Relaxed structures from a DFT study of Al substituting for Co at the coincidence interface of B20 CoSi(001) with O-terminated α-quartz SiO2(0001)

They can include metastable forms and reference structures, such as a clean host or a free molecule. Learned potentials proposed many of the starting structures, and made any amorphous part.

A slab (AlCo80O84Si116, net moment 17.6 μB), relaxed in r2SCAN with the first 53 atoms held:
281
Lattice="8.7644 0 0 -4.3822 17.5288 0 0 0 35.24" pbc="T T F"
Si 1.779 1.91 15.223
Si 1.935 6.838 15.227
Si 5.923 9.866 15.174
Si 1.665 12.05 15.224
Si -2.712 14.77 15.237
Si 5.79 0.029 15.268
Si 5.902 5.007 15.296
O 5.599 11.293 15.894
O 2.257 5.487 15.989
O 2.32 0.68 16.086
O -2.026 13.551 16.119
O 5.605 1.396 16.151
O 0.958 2.953 16.174
O -3.425 15.816 16.23
O 1.158 16.252 16.186
O 5.63 6.295 16.271
O 6.083 8.739 16.335
O 1.351 13.187 16.349
O 1.503 8 16.36
O 1.635 10.843 16.373
O 6.093 3.86 16.478
Si -2.283 12.115 17.011
Si 5.41 2.585 17.376
Si 5.689 7.503 17.513
Co 2.191 9.478 17.699
Si 1.246 11.928 17.727
Si 1.324 3.064 17.773
Si 1.353 16.142 17.834
Si -3.097 16.15 17.826
Co 2.169 0.791 17.932
Co 6.529 5.221 17.875
Co 2.159 5.287 17.875
Si 1.224 7.343 17.906
Co -2.199 9.685 18.043
Co 2.145 14.01 18.05
Co 6.538 0.801 18.093
Co -2.212 14.024 18.121
Si -0.047 0.686 18.599
Si -0.047 5.081 18.567
Si -0.059 9.455 18.641
Si 4.325 13.792 18.649
Co 3.506 2.916 18.703
Si 4.292 5.077 18.677
Si 4.324 9.534 18.676
Co -0.844 11.763 18.687
Si 4.316 0.619 18.761
Co 7.871 2.94 18.836
Co -0.959 7.318 18.767
Co 3.523 7.393 18.766
Si -0.055 13.936 18.759
Co 3.342 11.687 18.855
Co -0.933 16.084 18.909
Co 3.48 16.097 18.883
O 3.845 3.489 6.537
O -0.761 5.767 6.502
O 3.689 8.128 6.609
O -0.451 11.112 6.558
O -0.417 16.072 6.574
O 7.138 1.267 6.731
O 3.519 12.843 6.788
O 1.088 4.449 7.75
O 6.393 2.263 7.751
O 1.148 9.533 7.788
O 1.083 14.438 7.928
O 2.404 15.051 7.931
O 2.388 5.027 8.035
Si -0.184 5.532 7.991
Si 3.531 3.783 8.1
Si 3.53 8.799 8.07
O 2.455 10.097 8.079
Si -0.075 10.657 8.058
Si 3.466 13.756 8.115
Si -0.101 15.621 8.087
Si 7.647 1.363 8.267
O 4.851 14.473 8.534
O 0.296 2.001 8.615
O 4.865 9.467 8.675
O 0.429 6.814 8.752
O -1.314 9.949 8.805
O -1.336 14.916 8.844
O 2.892 2.531 8.912
O 4.758 4.416 8.935
O 7.415 4.907 8.923
O 0.467 11.815 9.042
O 0.448 16.805 9.044
O 3.002 7.64 9.071
O 7.36 0.179 9.311
O 2.984 12.824 9.347
Si 6.142 9.564 9.649
Si -2.715 14.598 9.604
Si 1.507 2.2 9.671
Si 6.116 4.525 9.795
Si 1.612 7.201 9.769
Si 1.657 12.228 10.037
Si 1.663 17.111 10.049
O 6.434 8.152 10.386
O -2.515 13.223 10.433
O 1.64 0.842 10.513
O 6.431 3.106 10.524
O 1.101 8.462 10.642
O 1.172 3.412 10.686
O -3.09 15.756 10.665
O 1.896 5.978 10.784
O 5.812 10.655 10.803
O 2.121 15.774 10.826
O 5.87 5.64 10.949
O 2.116 10.938 10.898
O 5.528 0.691 11.112
O 1.067 13.342 11.062
Si -2.837 12.089 11.518
Si -2.984 17.124 11.494
Si 1.473 4.677 11.625
Si 6.086 7.114 11.561
Si 1.506 9.649 11.633
Si 5.979 2.114 11.723
Si 1.544 14.668 11.845
O 4.735 7.596 12.313
O 4.553 12.429 12.31
O 0.13 10.048 12.374
O 4.408 17.28 12.364
O 4.733 2.75 12.514
O 0.104 4.938 12.452
O -1.693 17.083 12.463
O 2.696 4.42 12.644
O -1.656 12.008 12.641
O 0.273 15.274 12.619
O 7.237 1.894 12.721
O -1.482 7.051 12.667
O 2.621 9.184 12.698
O 2.719 14.289 12.893
Si 8.181 0.795 13.449
Si 3.84 8.401 13.371
Si -0.637 11.011 13.387
Si -0.65 16.327 13.415
Si 3.78 3.598 13.489
Si -0.537 6.008 13.468
Si 3.832 13.282 13.467
O 0.698 1.521 14.087
O 0.285 17.456 14.109
O 0.655 6.791 14.223
O 4.75 9.492 14.163
O 0.442 11.906 14.204
O 4.721 4.652 14.303
O 4.941 14.136 14.266
O -1.427 10.051 14.434
O 3.05 2.637 14.537
O 3.241 7.379 14.456
O 3.068 12.245 14.478
O -1.494 15.451 14.474
O 7.267 0.054 14.585
O 7.304 5.21 14.552
Co 1.253 2.037 20.028
Si 6.477 4.248 20.012
Si 2.146 4.277 20.02
Co 5.617 6.39 20.035
Si 2.136 8.649 20.031
Co 1.224 10.753 19.987
Co 5.623 2.049 20.085
Co 1.25 6.403 20.056
Si 6.478 8.625 20.066
Co 5.625 10.808 20.115
Si -2.283 12.99 20.097
Si 2.11 13.038 20.114
Co -3.164 15.183 20.121
Si -2.276 17.422 20.108
Si 2.132 17.412 20.128
Co 1.236 15.191 20.171
Si 3.477 2.075 20.889
Si 7.875 2.07 20.902
Co 4.371 4.194 20.948
Si -0.899 6.439 20.86
Si 3.491 6.451 20.879
Si -0.912 10.83 20.856
Si 3.487 10.823 20.918
Si 3.49 15.207 20.945
Co 0.02 4.191 20.971
Co -0.003 8.583 20.957
Co 4.388 8.584 20.97
Co 0.014 12.942 21.003
Co 4.365 12.957 21.023
Si -0.912 15.206 20.969
Co 0.01 17.355 21.046
Co 4.378 17.357 21.035
Co 2.174 5.12 22.215
Co 6.556 5.114 22.185
Co -2.206 9.501 22.221
Co 2.166 9.507 22.203
Co 2.163 0.761 22.255
Co 6.569 0.763 22.272
Si 1.306 2.885 22.306
Si 5.662 2.893 22.292
Si 1.305 7.256 22.265
Si 5.684 7.251 22.278
Si 1.306 11.63 22.309
Si 5.697 11.644 22.328
Co -2.212 13.877 22.269
Co 2.194 13.886 22.282
Si -3.087 16.023 22.34
Si 1.295 16.032 22.373
Si -0.079 5.089 23.085
Si 4.304 5.077 23.095
Co -0.949 7.314 23.118
Co 3.443 7.309 23.136
Si -0.079 9.468 23.085
Si 4.316 9.455 23.105
Si -0.067 13.836 23.143
Si -0.073 0.699 23.168
Si 4.268 0.694 23.178
Co 3.433 2.939 23.176
Co 7.786 2.957 23.153
Co -0.93 11.701 23.18
Co 3.444 11.705 23.181
Si 4.331 13.83 23.169
Co -0.966 16.101 23.191
Co 3.421 16.077 23.205
Co 5.593 2.019 24.415
Co 1.244 6.386 24.404
Co 5.624 6.382 24.422
Si 2.133 8.641 24.423
Co 1.24 10.767 24.419
Co 1.237 2.029 24.462
Si 2.115 4.247 24.507
Si 6.495 4.263 24.522
Si 6.516 8.615 24.498
Co 5.629 10.751 24.456
Co 1.285 15.116 24.482
Co -3.141 15.154 24.484
Si -2.235 12.995 24.574
Si 2.146 12.972 24.588
Si -2.288 17.385 24.619
Si 2.098 17.39 24.603
Si -0.917 15.149 25.216
Si 3.464 2.08 25.349
Si 7.867 2.103 25.294
Co -0.021 4.24 25.332
Si -0.884 6.456 25.299
Si 3.509 6.457 25.313
Co -0.029 8.602 25.276
Co 4.359 4.237 25.352
Co 4.393 8.557 25.351
Si -0.846 10.85 25.356
Si 3.516 10.827 25.358
Co 4.416 12.93 25.401
Co -0.006 12.985 25.405
Si 3.548 15.145 25.39
Co 4.301 17.392 25.358
Co -0.039 17.357 25.457
Co 2.175 9.478 26.527
Co 6.463 1.004 26.637
Co 2.164 5.187 26.607
Co 6.538 5.203 26.614
Si 1.301 7.341 26.571
Co -2.131 9.51 26.612
Co 2.134 0.795 26.714
Co -2.234 13.951 26.749
Co 2.227 13.807 26.758
Co 2.195 16.285 26.801
Si 1.239 2.963 26.895
Si 5.653 7.286 26.933
Si 5.78 11.632 26.915
Si 5.608 3.086 27.017
Al 1.276 11.572 26.981
Co 0.207 15.14 27.114
Co -3.931 16.022 27.343
Si -0.135 0.835 27.436
Co 7.819 2.994 27.439
Si -1.645 16.286 27.388
Si 4.353 0.899 27.503
Co 3.415 3.029 27.482
Si 4.288 5.187 27.545
Co -0.836 7.3 27.507
Si 4.485 9.451 27.475
Co 3.562 11.513 27.545
Si -0.1 5.049 27.585
Co 3.359 7.396 27.559
Si -0.018 9.37 27.551
Si 4.413 13.62 27.644
Si -0.441 13.08 27.781
Si 2.84 15.18 28.625
Si 1.4 6.47 28.746
Si 2.523 9.734 28.821
